Relaxed structures from a DFT study of Mo(NMe2)4 adsorbed on TiN(111), with a full layer of O in the places of the next N, and H on one O in three

They can include metastable forms and reference structures, such as a clean host or a free molecule. Learned potentials proposed many of the starting structures, and made any amorphous part.

A slab (C8H28MoN40O24Ti48), relaxed in r2SCAN+rVV10 with the first 48 atoms held:
149
Lattice="10.3475 0 0 -5.1737 8.9612 0 0 0 34" pbc="T T F"
O 1.725 0 5
O 6.898 0 5
O -0.862 1.494 5
O 4.311 1.494 5
O 1.725 2.987 5
O 6.898 2.987 5
O -0.862 4.481 5
O 4.311 4.481 5
O -3.449 5.974 5
O 1.725 5.974 5
O -0.862 7.468 5
O 4.311 7.468 5
Ti 3.449 0 5.95
Ti 8.623 0 5.95
Ti 0.862 1.494 5.95
Ti 6.036 1.494 5.95
Ti -1.725 2.987 5.95
Ti 3.449 2.987 5.95
Ti 0.862 4.481 5.95
Ti 6.036 4.481 5.95
Ti -1.725 5.974 5.95
Ti 3.449 5.974 5.95
Ti -4.311 7.468 5.95
Ti 0.862 7.468 5.95
N 0 0 7.17
N 5.174 0 7.17
N 2.587 1.494 7.17
N 7.761 1.494 7.17
N 0 2.987 7.17
N 5.174 2.987 7.17
N -2.587 4.481 7.17
N 2.587 4.481 7.17
N 0 5.974 7.17
N 5.174 5.974 7.17
N -2.587 7.468 7.17
N 2.587 7.468 7.17
Ti 1.725 0 8.389
Ti 6.898 0 8.389
Ti -0.862 1.494 8.389
Ti 4.311 1.494 8.389
Ti 1.725 2.987 8.389
Ti 6.898 2.987 8.389
Ti -0.862 4.481 8.389
Ti 4.311 4.481 8.389
Ti -3.449 5.974 8.389
Ti 1.725 5.974 8.389
Ti -0.862 7.468 8.389
Ti 4.311 7.468 8.389
N 0.861 1.497 9.616
N 6.034 1.498 9.616
N -1.72 2.988 9.616
N 3.453 2.988 9.616
N 0.86 4.477 9.615
N 6.034 4.478 9.614
N -1.726 5.978 9.616
N 3.448 5.978 9.617
N -4.307 7.468 9.615
N 0.866 7.468 9.616
N -1.727 8.958 9.614
N 3.447 8.958 9.615
Ti 5.174 0 10.838
Ti 2.587 1.493 10.839
Ti 7.76 1.495 10.839
Ti -2.585 4.479 10.839
Ti 2.588 4.479 10.841
Ti -0.001 5.973 10.84
Ti 5.172 5.975 10.839
Ti -5.173 8.959 10.839
Ti 0.003 2.987 10.857
Ti 5.176 2.993 10.857
Ti -2.586 7.47 10.858
Ti 2.585 7.47 10.855
N -0.859 1.504 12.067
N 4.314 1.499 12.07
N 1.712 2.989 12.069
N 6.886 2.986 12.069
N -0.857 4.472 12.072
N 4.316 4.468 12.07
N -3.445 5.983 12.066
N 1.731 5.983 12.069
N -0.873 7.468 12.066
N 4.303 7.468 12.072
N -3.443 8.949 12.067
N 1.732 8.95 12.068
Ti 0.904 1.425 13.241
Ti 6.076 1.423 13.246
Ti 6.075 4.548 13.245
Ti 0.78 7.469 13.247
Ti 3.479 0.051 13.258
Ti 8.666 0.073 13.253
Ti 3.365 2.984 13.252
Ti 8.539 2.993 13.252
Ti 0.902 4.553 13.255
Ti -1.694 5.923 13.255
Ti 3.494 5.903 13.25
Ti 5.973 7.468 13.262
O 10.343 0 14.272
O 2.584 1.487 14.282
O 7.759 1.492 14.276
O 2.585 4.478 14.279
O 7.758 4.483 14.282
O -0.001 5.976 14.276
O 5.173 5.974 14.275
O 0.003 8.96 14.269
O 0.001 2.98 14.38
O 5.169 2.981 14.379
O -2.587 7.458 14.393
O 2.586 7.466 14.383
H 0.006 2.956 15.342
H 5.173 2.973 15.342
H 2.58 7.465 15.345
H -2.577 7.44 15.406
H 1.406 0.357 16.29
H 3.842 0.356 16.321
H -1.098 5.041 16.295
H 6.28 5.082 16.295
H 0.477 4.665 16.991
H 4.696 4.72 16.979
H -0.855 3.48 17.114
H 6.013 3.517 17.102
C -0.607 4.556 17.14
C 5.777 4.596 17.134
N -2.562 7.781 17.099
H -0.463 7.972 17.061
H 5.69 8.015 17.079
C -3.759 8.633 17.143
C -1.347 8.606 17.153
H 3.884 0.217 18.091
H 1.38 0.27 18.065
N -1.029 5.15 18.397
N 6.202 5.177 18.395
Mo -2.578 6.306 18.436
H -0.747 3.375 19.524
H 5.896 3.401 19.515
C -0.484 4.443 19.542
H 4.548 4.549 19.541
C 5.645 4.472 19.535
H 0.614 4.507 19.551
N -2.575 7.235 20.12
H -0.486 7.371 20.25
H 5.685 7.41 20.225
H -0.859 4.876 20.47
H 6.022 4.897 20.466
C -3.777 7.73 20.775
C -1.372 7.707 20.79
H -3.782 8.827 20.835
H -1.347 8.804 20.852
H -3.849 7.347 21.802
H -1.319 7.322 21.817

A slab (C8H28MoN40O24Ti48), relaxed in r2SCAN+rVV10 with the first 48 atoms held:
149
Lattice="10.3475 0 0 -5.1737 8.9612 0 0 0 34" pbc="T T F"
O 1.725 0 5
O 6.898 0 5
O -0.862 1.494 5
O 4.311 1.494 5
O 1.725 2.987 5
O 6.898 2.987 5
O -0.862 4.481 5
O 4.311 4.481 5
O -3.449 5.974 5
O 1.725 5.974 5
O -0.862 7.468 5
O 4.311 7.468 5
Ti 3.449 0 5.95
Ti 8.623 0 5.95
Ti 0.862 1.494 5.95
Ti 6.036 1.494 5.95
Ti -1.725 2.987 5.95
Ti 3.449 2.987 5.95
Ti 0.862 4.481 5.95
Ti 6.036 4.481 5.95
Ti -1.725 5.974 5.95
Ti 3.449 5.974 5.95
Ti -4.311 7.468 5.95
Ti 0.862 7.468 5.95
N 0 0 7.17
N 5.174 0 7.17
N 2.587 1.494 7.17
N 7.761 1.494 7.17
N 0 2.987 7.17
N 5.174 2.987 7.17
N -2.587 4.481 7.17
N 2.587 4.481 7.17
N 0 5.974 7.17
N 5.174 5.974 7.17
N -2.587 7.468 7.17
N 2.587 7.468 7.17
Ti 1.725 0 8.389
Ti 6.898 0 8.389
Ti -0.862 1.494 8.389
Ti 4.311 1.494 8.389
Ti 1.725 2.987 8.389
Ti 6.898 2.987 8.389
Ti -0.862 4.481 8.389
Ti 4.311 4.481 8.389
Ti -3.449 5.974 8.389
Ti 1.725 5.974 8.389
Ti -0.862 7.468 8.389
Ti 4.311 7.468 8.389
N 0.861 1.498 9.617
N 6.034 1.497 9.616
N -1.721 2.988 9.616
N 3.453 2.988 9.615
N 0.861 4.477 9.615
N 6.034 4.477 9.613
N -1.726 5.978 9.617
N 3.448 5.977 9.616
N -4.307 7.468 9.616
N 0.867 7.468 9.616
N -1.726 8.958 9.614
N 3.447 8.957 9.614
Ti 2.587 1.494 10.839
Ti 7.76 1.492 10.838
Ti -2.587 4.48 10.84
Ti 2.586 4.478 10.84
Ti 0 5.974 10.841
Ti 5.175 5.974 10.84
Ti 0 8.96 10.839
Ti 5.173 8.959 10.839
Ti -0.002 2.989 10.855
Ti 5.175 2.989 10.858
Ti -2.584 7.472 10.857
Ti 2.589 7.467 10.857
N -0.856 1.502 12.067
N 4.316 1.503 12.067
N 1.716 2.987 12.072
N 6.887 2.987 12.066
N -0.854 4.469 12.07
N 4.317 4.469 12.068
N -3.446 5.98 12.07
N 1.728 5.984 12.069
N -0.876 7.467 12.069
N 4.299 7.469 12.069
N -3.444 8.948 12.068
N 1.728 8.953 12.071
Ti 3.491 0.069 13.248
Ti 0.905 1.422 13.247
Ti 8.541 2.986 13.247
Ti -1.686 5.902 13.248
Ti 3.488 5.907 13.239
Ti 8.664 0.072 13.254
Ti 6.066 1.443 13.254
Ti 3.386 2.989 13.262
Ti 6.066 4.533 13.261
Ti 0.907 4.553 13.257
Ti 0.778 7.471 13.251
Ti 5.954 7.463 13.252
O 5.17 0 14.282
O 2.583 1.487 14.271
O 7.763 1.489 14.271
O 2.586 4.476 14.276
O 7.759 4.473 14.274
O -0.002 5.971 14.279
O 5.173 5.967 14.281
O 5.172 8.957 14.276
O -0.002 2.983 14.384
O 5.173 2.99 14.395
O -2.585 7.468 14.381
O 2.582 7.469 14.38
H -0.008 2.973 15.345
H -2.582 7.476 15.344
H 2.584 7.468 15.342
H 5.184 2.998 15.407
H 3.938 1.147 16.293
H 6.371 1.079 16.325
H 3.764 5.362 16.291
H 6.718 5.353 16.308
H -2.058 5.732 17.011
H 2.179 5.753 16.958
C 3.963 1.831 17.148
H 7.279 2.392 17.076
H 3.084 2.476 17.08
N 5.186 2.646 17.111
C 3.261 5.864 17.121
H -3.391 6.916 17.129
H 3.515 6.938 17.078
C 6.375 1.784 17.162
C -3.142 5.84 17.156
H 3.905 1.232 18.069
H 6.413 1.204 18.096
Mo 5.205 4.121 18.447
N 6.778 5.246 18.411
N 3.667 5.288 18.391
H 2.015 5.945 19.523
C 3.112 6.011 19.521
H -3.297 7.02 19.543
H 3.374 7.079 19.489
H -1.93 5.896 19.564
C -3.027 5.953 19.557
N 5.172 3.2 20.135
H 3.079 3.093 20.233
H 7.255 2.997 20.277
H 6.949 5.515 20.485
H 3.482 5.592 20.458
C 3.952 2.748 20.789
C 6.355 2.691 20.812
H 6.345 1.595 20.877
H 3.911 1.653 20.858
H 3.888 3.142 21.814
H 6.415 3.078 21.84

A slab (C8H28MoN40O24Ti48), relaxed in r2SCAN+rVV10 with the first 48 atoms held:
149
Lattice="10.3475 0 0 -5.1737 8.9612 0 0 0 34" pbc="T T F"
O 1.725 0 5
O 6.898 0 5
O -0.862 1.494 5
O 4.311 1.494 5
O 1.725 2.987 5
O 6.898 2.987 5
O -0.862 4.481 5
O 4.311 4.481 5
O -3.449 5.974 5
O 1.725 5.974 5
O -0.862 7.468 5
O 4.311 7.468 5
Ti 3.449 0 5.95
Ti 8.623 0 5.95
Ti 0.862 1.494 5.95
Ti 6.036 1.494 5.95
Ti -1.725 2.987 5.95
Ti 3.449 2.987 5.95
Ti 0.862 4.481 5.95
Ti 6.036 4.481 5.95
Ti -1.725 5.974 5.95
Ti 3.449 5.974 5.95
Ti -4.311 7.468 5.95
Ti 0.862 7.468 5.95
N 0 0 7.17
N 5.174 0 7.17
N 2.587 1.494 7.17
N 7.761 1.494 7.17
N 0 2.987 7.17
N 5.174 2.987 7.17
N -2.587 4.481 7.17
N 2.587 4.481 7.17
N 0 5.974 7.17
N 5.174 5.974 7.17
N -2.587 7.468 7.17
N 2.587 7.468 7.17
Ti 1.725 0 8.389
Ti 6.898 0 8.389
Ti -0.862 1.494 8.389
Ti 4.311 1.494 8.389
Ti 1.725 2.987 8.389
Ti 6.898 2.987 8.389
Ti -0.862 4.481 8.389
Ti 4.311 4.481 8.389
Ti -3.449 5.974 8.389
Ti 1.725 5.974 8.389
Ti -0.862 7.468 8.389
Ti 4.311 7.468 8.389
N 8.623 0.004 9.613
N 0.859 1.497 9.612
N 6.039 1.494 9.614
N 3.45 2.988 9.613
N 8.619 2.988 9.614
N 0.86 4.48 9.613
N 6.034 4.479 9.614
N -1.727 5.974 9.617
N 3.45 5.977 9.616
N -4.309 7.47 9.615
N 0.866 7.467 9.613
N -1.722 8.959 9.615
Ti 2.579 1.484 10.82
Ti 7.759 1.494 10.826
Ti -0.015 2.994 10.846
Ti 5.173 2.979 10.841
Ti 2.586 4.48 10.825
Ti 7.759 4.478 10.848
Ti -0.004 5.982 10.832
Ti 5.182 5.974 10.835
Ti -2.583 7.471 10.842
Ti 0.004 8.958 10.838
Ti 5.173 8.957 10.841
Ti 2.596 7.481 10.851
N 6.899 0.003 12.062
N 4.316 1.503 12.051
N 9.477 1.49 12.064
N 1.732 2.99 12.054
N 6.907 2.989 12.067
N -0.853 4.471 12.059
N 4.31 4.488 12.062
N -3.449 5.979 12.074
N 1.72 5.969 12.063
N -0.871 7.467 12.074
N 4.297 7.468 12.059
N -3.44 8.954 12.068
Ti 3.505 0.077 13.247
Ti 0.895 1.492 13.241
Ti -1.692 5.897 13.245
Ti 5.953 7.479 13.242
Ti 8.632 0.006 13.27
Ti 6.065 1.486 13.257
Ti -1.721 2.999 13.286
Ti 3.443 3.002 13.288
Ti 0.86 4.484 13.303
Ti 6.036 4.501 13.282
Ti 3.449 5.972 13.29
Ti 0.836 7.463 13.265
O 0.008 2.968 14.236
O 5.16 2.983 14.231
O 0.006 0.012 14.276
O 5.181 0.002 14.283
O 2.589 1.496 14.272
O 2.583 4.474 14.267
O 7.749 4.471 14.293
O 0.002 5.97 14.274
O 5.172 5.974 14.274
O 2.571 7.467 14.253
O -2.586 7.47 14.38
O 7.733 1.514 14.511
H -2.588 7.457 15.341
H -0.123 1.443 15.674
H 2.195 8.18 15.715
H 5.231 2.183 15.82
H 6.535 4.16 16.312
H -0.577 3.682 16.54
H 4.789 4.267 16.532
H 4.121 7.538 16.47
H 1.104 3.163 16.626
H 0.136 8.354 16.595
N -0.32 1.581 16.666
Mo 7.751 1.577 16.658
N 2.216 8.362 16.735
N 5.597 2.311 16.771
C 5.697 3.783 16.906
H -4.685 8.621 16.925
C 0.096 2.957 17.003
H 2.934 6.398 17.091
H 0.822 6.8 17.067
C 3.287 7.433 17.159
C 0.901 7.884 17.207
H 1.592 0.977 17.346
C 0.549 0.64 17.387
H 4.263 0.824 17.449
C 4.583 1.826 17.717
H 3.704 2.481 17.708
H 5.837 4.037 17.955
H 0.078 3.072 18.086
H 3.614 7.639 18.178
H 0.75 8.127 18.259
H 0.235 0.574 18.431
H -2.229 3.989 18.373
N 7.847 1.907 18.587
H 5.004 1.811 18.725
C 8.013 3.236 19.154
H 2.456 8.897 19.283
C 7.778 0.94 19.668
H -1.443 3.285 19.796
H 7.153 3.511 19.784
H 8.7 0.947 20.27
H 6.951 1.171 20.356

A slab (C8H28MoN40O24Ti48), relaxed in rev-vdW-DF2 with the first 48 atoms held:
149
Lattice="10.362 0 0 -5.181 8.9737 0 0 0 34.0476" pbc="T T F"
O 1.727 0 5.007
O 6.908 0 5.007
O -0.863 1.496 5.007
O 4.317 1.496 5.007
O 1.727 2.991 5.007
O 6.908 2.991 5.007
O -0.863 4.487 5.007
O 4.317 4.487 5.007
O -3.454 5.982 5.007
O 1.727 5.982 5.007
O -0.863 7.479 5.007
O 4.317 7.479 5.007
Ti 3.454 0 5.958
Ti 8.635 0 5.958
Ti 0.863 1.496 5.958
Ti 6.045 1.496 5.958
Ti -1.727 2.991 5.958
Ti 3.454 2.991 5.958
Ti 0.863 4.487 5.958
Ti 6.045 4.487 5.958
Ti -1.727 5.982 5.958
Ti 3.454 5.982 5.958
Ti -4.317 7.479 5.958
Ti 0.863 7.479 5.958
N 0 0 7.18
N 5.181 0 7.18
N 2.591 1.496 7.18
N 7.772 1.496 7.18
N 0 2.991 7.18
N 5.181 2.991 7.18
N -2.591 4.487 7.18
N 2.591 4.487 7.18
N 0 5.982 7.18
N 5.181 5.982 7.18
N -2.591 7.479 7.18
N 2.591 7.479 7.18
Ti 1.727 0 8.401
Ti 6.908 0 8.401
Ti -0.863 1.496 8.401
Ti 4.317 1.496 8.401
Ti 1.727 2.991 8.401
Ti 6.908 2.991 8.401
Ti -0.863 4.487 8.401
Ti 4.317 4.487 8.401
Ti -3.454 5.982 8.401
Ti 1.727 5.982 8.401
Ti -0.863 7.479 8.401
Ti 4.317 7.479 8.401
N 0.862 1.5 9.629
N 6.042 1.5 9.629
N -1.722 2.993 9.629
N 3.458 2.992 9.63
N 0.861 4.484 9.628
N 6.043 4.484 9.627
N -1.728 5.987 9.629
N 3.453 5.987 9.63
N -4.313 7.479 9.629
N 0.867 7.479 9.629
N -1.729 8.971 9.627
N 3.452 8.971 9.628
Ti 5.181 0 10.854
Ti 2.59 1.496 10.854
Ti 7.771 1.498 10.854
Ti 0.002 2.992 10.873
Ti 5.183 2.996 10.873
Ti -2.589 4.486 10.855
Ti 2.591 4.487 10.855
Ti -0.001 5.982 10.855
Ti 5.18 5.984 10.854
Ti -2.589 7.481 10.873
Ti 2.589 7.481 10.871
Ti -5.18 8.972 10.854
N -0.86 1.506 12.082
N 4.32 1.502 12.084
N 1.714 2.993 12.085
N 6.896 2.991 12.084
N -0.859 4.479 12.087
N 4.322 4.475 12.085
N -3.45 5.992 12.081
N 1.733 5.992 12.084
N -0.875 7.478 12.082
N 4.308 7.479 12.086
N -3.448 8.962 12.082
N 1.735 8.963 12.084
Ti 3.485 0.055 13.272
Ti 8.678 0.073 13.271
Ti 0.904 1.428 13.258
Ti 6.085 1.426 13.265
Ti 3.37 2.989 13.27
Ti 8.552 2.997 13.269
Ti 0.904 4.56 13.272
Ti 6.085 4.555 13.262
Ti -1.696 5.928 13.272
Ti 3.497 5.912 13.267
Ti 0.782 7.48 13.265
Ti 5.978 7.48 13.275
O 5.182 0 14.299
O 10.359 0 14.301
O 2.588 1.49 14.309
O 7.77 1.495 14.304
O 2.589 4.486 14.308
O 7.767 4.489 14.31
O -0.001 5.984 14.304
O 5.181 5.983 14.3
O 0 2.985 14.406
O 5.179 2.987 14.405
O -2.592 7.471 14.427
O 2.589 7.477 14.41
H 0.001 2.959 15.378
H 5.191 2.989 15.378
H -2.59 7.467 15.432
H 2.582 7.478 15.382
H 1.473 0.466 16.333
H 3.953 0.314 16.363
H -1.131 5.221 16.375
H 6.016 5.362 16.413
H -0.977 3.6 17.116
H 0.411 4.746 17.12
H 5.705 3.77 17.186
C -0.69 4.67 17.217
H 4.454 5.052 17.199
H -4.666 8.224 17.21
C -3.733 8.806 17.236
C 5.543 4.868 17.273
N -2.572 7.899 17.259
H -0.453 7.98 17.281
C -1.313 8.666 17.27
H 1.439 0.497 18.123
H 3.924 0.362 18.153
N -1.14 5.209 18.495
N 6.08 5.368 18.531
Mo -2.652 6.421 18.578
H -0.915 3.367 19.543
H 5.704 3.564 19.602
C -0.632 4.436 19.621
H 0.474 4.479 19.657
C 5.531 4.657 19.678
H 4.436 4.81 19.745
N -2.603 7.316 20.29
H -0.497 7.361 20.41
H 5.669 7.574 20.411
H -1.022 4.831 20.569
H 5.987 5.016 20.611
C -1.373 7.734 20.958
C -3.784 7.857 20.959
H -1.3 8.837 21.024
H -3.744 8.961 21.024
H -1.333 7.34 21.992
H -3.863 7.469 21.993

A slab (C8H28MoN40O24Ti48), relaxed in vdW-DF2 with the first 48 atoms held:
149
Lattice="10.6041 0 0 -5.3021 9.1834 0 0 0 34.8432" pbc="T T F"
O 1.768 0 5.124
O 7.069 0 5.124
O -0.883 1.531 5.124
O 4.418 1.531 5.124
O 1.768 3.061 5.124
O 7.069 3.061 5.124
O -0.883 4.592 5.124
O 4.418 4.592 5.124
O -3.535 6.122 5.124
O 1.768 6.122 5.124
O -0.883 7.653 5.124
O 4.418 7.653 5.124
Ti 3.534 0 6.098
Ti 8.837 0 6.098
Ti 0.883 1.531 6.098
Ti 6.186 1.531 6.098
Ti -1.768 3.061 6.098
Ti 3.534 3.061 6.098
Ti 0.883 4.592 6.098
Ti 6.186 4.592 6.098
Ti -1.768 6.122 6.098
Ti 3.534 6.122 6.098
Ti -4.418 7.653 6.098
Ti 0.883 7.653 6.098
N 0 0 7.348
N 5.302 0 7.348
N 2.651 1.531 7.348
N 7.953 1.531 7.348
N 0 3.061 7.348
N 5.302 3.061 7.348
N -2.651 4.592 7.348
N 2.651 4.592 7.348
N 0 6.122 7.348
N 5.302 6.122 7.348
N -2.651 7.653 7.348
N 2.651 7.653 7.348
Ti 1.768 0 8.597
Ti 7.069 0 8.597
Ti -0.883 1.531 8.597
Ti 4.418 1.531 8.597
Ti 1.768 3.061 8.597
Ti 7.069 3.061 8.597
Ti -0.883 4.592 8.597
Ti 4.418 4.592 8.597
Ti -3.535 6.122 8.597
Ti 1.768 6.122 8.597
Ti -0.883 7.653 8.597
Ti 4.418 7.653 8.597
N 0.882 1.535 9.852
N 6.184 1.536 9.853
N -1.762 3.062 9.852
N 3.54 3.062 9.853
N 0.881 4.588 9.852
N 6.184 4.588 9.851
N -1.769 6.127 9.852
N 3.533 6.127 9.853
N -4.413 7.654 9.851
N 0.888 7.654 9.852
N -1.77 9.18 9.851
N 3.533 9.18 9.852
Ti 5.303 0 11.098
Ti 2.651 1.531 11.099
Ti 7.952 1.532 11.099
Ti 0.003 3.062 11.133
Ti 5.304 3.067 11.133
Ti -2.648 4.59 11.098
Ti 2.652 4.59 11.099
Ti -0.001 6.122 11.099
Ti 5.301 6.124 11.098
Ti -2.649 7.656 11.133
Ti 2.65 7.656 11.131
Ti -5.3 9.181 11.098
N -0.881 1.538 12.365
N 4.421 1.536 12.366
N 1.757 3.062 12.367
N 7.059 3.06 12.366
N -0.879 4.583 12.367
N 4.422 4.581 12.366
N -3.531 6.13 12.362
N 1.773 6.13 12.366
N -0.893 7.653 12.363
N 4.41 7.654 12.367
N -3.53 9.173 12.364
N 1.774 9.174 12.367
Ti 3.575 0.069 13.58
Ti 8.888 0.084 13.585
Ti 6.233 1.448 13.578
Ti 0.932 1.452 13.57
Ti 3.438 3.058 13.583
Ti 8.74 3.067 13.582
Ti 0.931 4.676 13.583
Ti 6.234 4.67 13.573
Ti 3.585 6.04 13.578
Ti -1.728 6.052 13.579
Ti 0.789 7.655 13.577
Ti 6.103 7.655 13.585
O 10.603 -0.001 14.613
O 2.65 1.525 14.618
O 7.953 1.53 14.614
O 2.65 4.591 14.617
O 7.95 4.594 14.619
O 0 6.124 14.61
O 5.302 6.122 14.607
O 0 9.182 14.61
O 0.001 3.055 14.721
O 5.3 3.057 14.721
O -2.651 7.644 14.736
O 2.65 7.651 14.724
H -0.001 3.035 15.69
H 5.309 3.057 15.691
H -2.642 7.637 15.723
H 2.645 7.649 15.693
H 4.005 0.351 16.781
H 1.534 0.453 16.759
H -0.999 5.51 16.786
H 6.175 5.631 16.807
H -0.895 3.861 17.438
H 5.937 4.001 17.476
C -0.603 4.912 17.604
H 0.494 4.974 17.564
C 5.736 5.075 17.633
H 4.648 5.224 17.595
N -2.604 8.142 17.744
H -0.48 8.267 17.701
H -4.709 8.448 17.672
C -1.342 8.937 17.696
C -3.793 9.042 17.677
H 1.485 0.551 18.532
H 4.032 0.439 18.555
N -1.105 5.397 18.905
N 6.284 5.528 18.926
Mo -2.665 6.606 19.038
H -0.884 3.508 19.887
H 5.926 3.668 19.923
C -0.608 4.564 20.019
C 5.733 4.744 20.049
H 0.489 4.613 20.074
H 4.644 4.878 20.112
N -2.622 7.453 20.819
H -1.016 4.913 20.968
H 6.175 5.067 20.993
H -0.509 7.515 20.956
H 5.883 7.695 20.969
C -1.381 7.889 21.494
C -3.818 7.994 21.501
H -1.314 8.985 21.546
H -3.79 9.091 21.552
H -1.346 7.505 22.523
H -3.879 7.616 22.531

A slab (C8H28MoN40O24Ti48), relaxed in rev-vdW-DF2 with the first 48 atoms held:
149
Lattice="10.362 0 0 -5.181 8.9737 0 0 0 34.0476" pbc="T T F"
O 1.727 0 5.007
O 6.908 0 5.007
O -0.863 1.496 5.007
O 4.317 1.496 5.007
O 1.727 2.991 5.007
O 6.908 2.991 5.007
O -0.863 4.487 5.007
O 4.317 4.487 5.007
O -3.454 5.982 5.007
O 1.727 5.982 5.007
O -0.863 7.479 5.007
O 4.317 7.479 5.007
Ti 3.454 0 5.958
Ti 8.635 0 5.958
Ti 0.863 1.496 5.958
Ti 6.045 1.496 5.958
Ti -1.727 2.991 5.958
Ti 3.454 2.991 5.958
Ti 0.863 4.487 5.958
Ti 6.045 4.487 5.958
Ti -1.727 5.982 5.958
Ti 3.454 5.982 5.958
Ti -4.317 7.479 5.958
Ti 0.863 7.479 5.958
N 0 0 7.18
N 5.181 0 7.18
N 2.591 1.496 7.18
N 7.772 1.496 7.18
N 0 2.991 7.18
N 5.181 2.991 7.18
N -2.591 4.487 7.18
N 2.591 4.487 7.18
N 0 5.982 7.18
N 5.181 5.982 7.18
N -2.591 7.479 7.18
N 2.591 7.479 7.18
Ti 1.727 0 8.401
Ti 6.908 0 8.401
Ti -0.863 1.496 8.401
Ti 4.317 1.496 8.401
Ti 1.727 2.991 8.401
Ti 6.908 2.991 8.401
Ti -0.863 4.487 8.401
Ti 4.317 4.487 8.401
Ti -3.454 5.982 8.401
Ti 1.727 5.982 8.401
Ti -0.863 7.479 8.401
Ti 4.317 7.479 8.401
N 8.635 0.004 9.626
N 0.861 1.499 9.625
N 6.047 1.496 9.628
N 3.456 2.992 9.626
N 8.632 2.992 9.627
N 0.861 4.487 9.626
N 6.043 4.485 9.627
N -1.729 5.982 9.63
N 3.455 5.986 9.629
N -4.315 7.481 9.627
N 0.867 7.478 9.626
N -1.724 8.971 9.628
Ti 2.584 1.487 10.836
Ti 7.77 1.497 10.846
Ti 2.591 4.487 10.843
Ti -0.003 5.99 10.845
Ti 5.189 5.982 10.849
Ti -0.013 2.996 10.861
Ti 5.182 2.985 10.858
Ti 7.768 4.484 10.863
Ti -2.587 7.481 10.857
Ti 2.598 7.491 10.865
Ti 0.005 8.972 10.854
Ti 5.181 8.972 10.854
N 6.909 0.002 12.077
N 4.325 1.506 12.069
N 9.49 1.494 12.077
N 1.735 2.995 12.068
N 6.917 2.992 12.085
N -0.855 4.476 12.073
N 4.316 4.493 12.078
N -3.453 5.988 12.087
N 1.723 5.977 12.078
N -0.873 7.477 12.086
N 4.303 7.479 12.074
N -3.445 8.967 12.08
Ti 8.64 0.01 13.286
Ti 3.507 0.077 13.265
Ti 0.892 1.498 13.25
Ti 6.073 1.485 13.279
Ti -1.723 3.002 13.308
Ti 3.445 3.003 13.305
Ti 0.862 4.49 13.318
Ti 6.046 4.508 13.291
Ti -1.693 5.907 13.261
Ti 3.454 5.979 13.31
Ti 0.839 7.472 13.276
Ti 5.964 7.487 13.257
O 0.007 0.009 14.3
O 5.185 0 14.303
O 2.589 1.495 14.298
O 0.007 2.971 14.263
O 5.168 2.989 14.27
O 2.586 4.481 14.295
O 7.764 4.48 14.315
O 0 5.977 14.3
O 5.179 5.986 14.301
O 2.575 7.478 14.283
O -2.59 7.479 14.406
O 7.757 1.505 14.552
H -2.591 7.465 15.377
H -0.039 1.225 15.716
H 2.2 8.192 15.74
H 5.466 2.466 15.805
H 6.928 4.276 16.462
H 1.319 2.919 16.573
H -0.333 3.562 16.566
H 5.184 4.538 16.633
H 4.045 7.425 16.601
H 0.098 8.535 16.561
N -0.215 1.434 16.714
Mo 7.868 1.57 16.714
N 5.802 2.498 16.797
N 2.181 8.392 16.77
C 0.313 2.79 17.008
C 6.034 3.948 17.019
H 0.666 6.917 17.021
H -4.72 8.43 17.03
H 2.753 6.39 17.23
C 0.814 7.998 17.191
H 4.285 1.104 17.286
C 3.177 7.408 17.269
H 1.663 0.714 17.416
C 0.591 0.45 17.466
C 4.68 2.059 17.647
H 3.861 2.8 17.615
H 0.363 2.92 18.097
H 6.158 4.145 18.092
H 3.487 7.633 18.298
H 0.646 8.228 18.253
H 0.275 0.435 18.52
H -1.849 3.912 18.462
H 5.019 1.946 18.687
N 7.969 1.867 18.657
C 8.313 3.162 19.24
H 2.244 8.919 19.354
C 7.714 0.926 19.74
H -1.147 3.084 19.88
H 7.496 3.54 19.885
H 8.612 0.798 20.379
H 6.903 1.29 20.404
